Relaxed surfaces of MgZn4Si5Co10 (I4/m)

Miller indices refer to the conventional cell with roughly a = 8.8 Å, c = 5.6 Å. A slab's termination, or an adsorbate's site, needn't be the most stable one. Unless it was free, the lattice is the bulk crystal's, which may come from another functional.

A (120) slab (40 Co, 4 Mg, 20 Si and 16 Zn atoms), relaxed in r2SCAN:
80
Lattice="5.5053 0 0 0 19.912 0 0 0 20.3472" pbc="T T F"
Mg 2.753 5.954 6.655
Zn 2.753 1.994 6.932
Zn 2.753 9.942 6.883
Zn 2.753 13.971 6.92
Zn 2.753 17.917 6.944
Co 1.37 11.958 7.147
Co 4.136 11.958 7.148
Si 0 5.961 7.224
Co 1.308 8.008 7.228
Co 4.198 8.008 7.229
Co 1.339 15.942 7.239
Co 4.166 15.942 7.24
Co 1.356 -0.002 7.264
Co 4.149 -0.002 7.265
Si 0 1.953 7.286
Co 1.306 3.922 7.286
Co 4.199 3.922 7.287
Si 0 9.993 7.252
Si 0 13.944 7.267
Si 0 17.932 7.257
Si 2.753 3.983 9.138
Co 1.389 5.963 9.137
Co 4.116 5.963 9.138
Si 2.753 7.932 9.086
Si 2.753 11.949 9.105
Zn 0 0.006 9.222
Co 1.39 1.989 9.214
Co 4.115 1.989 9.214
Zn 0 7.953 9.2
Co 1.415 9.929 9.164
Co 4.091 9.929 9.165
Mg 0 11.951 9.158
Co 1.414 13.972 9.181
Co 4.091 13.972 9.181
Zn 0 15.938 9.204
Si 2.753 15.967 9.157
Co 1.376 17.929 9.185
Co 4.129 17.929 9.185
Si 2.753 19.904 9.19
Zn 0 3.978 9.266
Zn 2.752 2.003 11.147
Zn 2.752 5.978 11.081
Co 1.363 7.967 11.134
Co 4.142 7.967 11.133
Zn 2.752 9.95 11.125
Zn 2.752 13.93 11.143
Co 1.338 0.027 11.183
Co 4.167 0.027 11.183
Co 1.363 3.993 11.21
Co 4.142 3.993 11.209
Si 0 5.973 11.21
Si 0 9.964 11.157
Co 1.377 11.939 11.163
Co 4.128 11.939 11.162
Si 0 13.901 11.19
Co 1.339 15.896 11.167
Co 4.167 15.896 11.166
Si 0 17.919 11.242
Mg 2.752 17.917 11.189
Si 0 2.024 11.262
Co 1.445 1.948 13.119
Co 4.06 1.948 13.118
Si 2.753 3.995 13.124
Co 1.447 6.034 13.061
Co 4.058 6.034 13.06
Si 2.753 8.003 13.061
Co 1.397 9.958 13.083
Co 4.108 9.958 13.083
Si 2.753 11.936 13.09
Co 1.413 13.926 13.108
Co 4.092 13.926 13.107
Si 2.753 15.924 13.081
Si 2.753 19.875 13.095
Co 1.383 17.91 13.2
Co 4.122 17.91 13.199
Zn 0 7.962 13.415
Zn 0 11.951 13.403
Zn 0 15.897 13.427
Zn 0 0.014 13.465
Mg 0 4.002 13.692

A (120) slab with H added as an adsorbate (40 Co, 1 H, 4 Mg, 20 Si and 16 Zn atoms), relaxed in r2SCAN with the first 40 atoms held:
81
Lattice="5.5053 0 0 0 19.912 0 0 0 20.3472" pbc="T T F"
Mg 2.753 5.954 5.405
Zn 2.753 9.942 5.633
Zn 2.753 1.994 5.682
Zn 2.753 13.971 5.67
Zn 2.753 17.917 5.694
Co 1.37 11.958 5.897
Co 4.136 11.958 5.898
Co 1.356 -0.002 6.014
Co 4.149 -0.002 6.015
Si 0 1.953 6.036
Co 1.306 3.922 6.036
Co 4.199 3.922 6.037
Si 0 5.961 5.974
Co 1.308 8.008 5.978
Co 4.198 8.008 5.979
Si 0 9.993 6.002
Si 0 13.944 6.017
Co 1.339 15.942 5.989
Co 4.166 15.942 5.99
Si 0 17.932 6.007
Si 2.753 7.932 7.836
Si 2.753 3.983 7.888
Co 1.389 5.963 7.887
Co 4.116 5.963 7.888
Zn 0 7.953 7.95
Co 1.415 9.929 7.914
Co 4.091 9.929 7.915
Si 2.753 11.949 7.855
Mg 0 11.951 7.908
Co 1.414 13.972 7.931
Co 4.091 13.972 7.931
Si 2.753 15.967 7.907
Co 1.376 17.929 7.935
Co 4.129 17.929 7.935
Si 2.753 19.904 7.94
Zn 0 0.006 7.972
Co 1.39 1.989 7.964
Co 4.115 1.989 7.964
Zn 0 3.978 8.016
Zn 0 15.938 7.954
Zn 2.753 5.97 9.831
Co 1.332 0.033 9.944
Co 4.174 0.033 9.944
Zn 2.753 2.004 9.916
Co 1.364 7.964 9.882
Co 4.141 7.964 9.882
Zn 2.753 9.949 9.872
Si 0 9.964 9.907
Co 1.377 11.939 9.912
Co 4.129 11.939 9.912
Si 0 13.9 9.94
Zn 2.753 13.929 9.89
Co 1.339 15.895 9.916
Co 4.166 15.895 9.916
Mg 2.753 17.919 9.938
Si 0 2.023 9.966
Co 1.356 3.987 9.969
Co 4.15 3.987 9.968
Si 0 5.978 9.958
Si 0 17.905 9.99
Co 1.449 6.071 11.81
Co 4.057 6.071 11.81
Si 2.753 8.025 11.812
Co 1.398 9.97 11.83
Co 4.108 9.97 11.831
Si 2.753 11.937 11.841
Si 2.753 15.904 11.827
Co 1.435 1.948 11.913
Co 4.07 1.948 11.914
Si 2.753 4.027 11.873
Co 1.415 13.917 11.855
Co 4.091 13.917 11.855
Si 2.753 19.847 11.859
Co 1.391 17.869 11.95
Co 4.115 17.869 11.951
Zn 0 7.986 12.177
Zn 0 11.952 12.167
Zn 0 15.875 12.194
Zn 0 19.853 12.156
Mg 0 4.056 12.388
H 0 2.034 12.825

A (120) slab with H added as an adsorbate (40 Co, 1 H, 4 Mg, 20 Si and 16 Zn atoms), relaxed in r2SCAN with the first 40 atoms held:
81
Lattice="5.5053 0 0 0 19.912 0 0 0 20.3472" pbc="T T F"
Mg 2.753 5.954 5.405
Zn 2.753 9.942 5.633
Zn 2.753 1.994 5.682
Zn 2.753 13.971 5.67
Zn 2.753 17.917 5.694
Co 1.37 11.958 5.897
Co 4.136 11.958 5.898
Co 1.356 -0.002 6.014
Co 4.149 -0.002 6.015
Si 0 1.953 6.036
Co 1.306 3.922 6.036
Co 4.199 3.922 6.037
Si 0 5.961 5.974
Co 1.308 8.008 5.978
Co 4.198 8.008 5.979
Si 0 9.993 6.002
Si 0 13.944 6.017
Co 1.339 15.942 5.989
Co 4.166 15.942 5.99
Si 0 17.932 6.007
Si 2.753 7.932 7.836
Si 2.753 3.983 7.888
Co 1.389 5.963 7.887
Co 4.116 5.963 7.888
Zn 0 7.953 7.95
Co 1.415 9.929 7.914
Co 4.091 9.929 7.915
Si 2.753 11.949 7.855
Mg 0 11.951 7.908
Co 1.414 13.972 7.931
Co 4.091 13.972 7.931
Si 2.753 15.967 7.907
Co 1.376 17.929 7.935
Co 4.129 17.929 7.935
Si 2.753 19.904 7.94
Zn 0 0.006 7.972
Co 1.39 1.989 7.964
Co 4.115 1.989 7.964
Zn 0 3.978 8.016
Zn 0 15.938 7.954
Zn 2.753 5.976 9.83
Co 1.329 0.023 9.944
Co 4.176 0.022 9.943
Zn 2.753 1.997 9.895
Co 1.363 7.967 9.883
Co 4.142 7.967 9.883
Si 0 9.965 9.909
Zn 2.753 9.952 9.874
Co 1.377 11.943 9.913
Co 4.128 11.943 9.913
Si 0 13.896 9.937
Zn 2.753 13.937 9.891
Co 1.331 15.903 9.928
Co 4.174 15.903 9.928
Si 0 17.92 9.95
Mg 2.753 17.919 9.939
Si 0 2.031 10.007
Co 1.364 3.99 9.959
Co 4.141 3.99 9.959
Si 0 5.972 9.959
Co 1.445 6.038 11.81
Co 4.06 6.038 11.81
Si 2.753 8.001 11.811
Co 1.399 9.952 11.833
Co 4.107 9.952 11.833
Si 2.753 11.926 11.84
Si 2.753 15.901 11.835
Si 2.753 19.901 11.844
Co 1.446 1.974 11.867
Co 4.06 1.974 11.866
Si 2.753 4.008 11.873
Co 1.414 13.905 11.856
Co 4.091 13.905 11.855
Co 1.397 17.908 11.979
Co 4.108 17.908 11.978
Zn 0 15.863 12.15
Zn 0 0.052 12.185
Zn 0 7.963 12.173
Zn 0 11.936 12.167
Mg 0 4.014 12.468
H 0 17.942 12.908
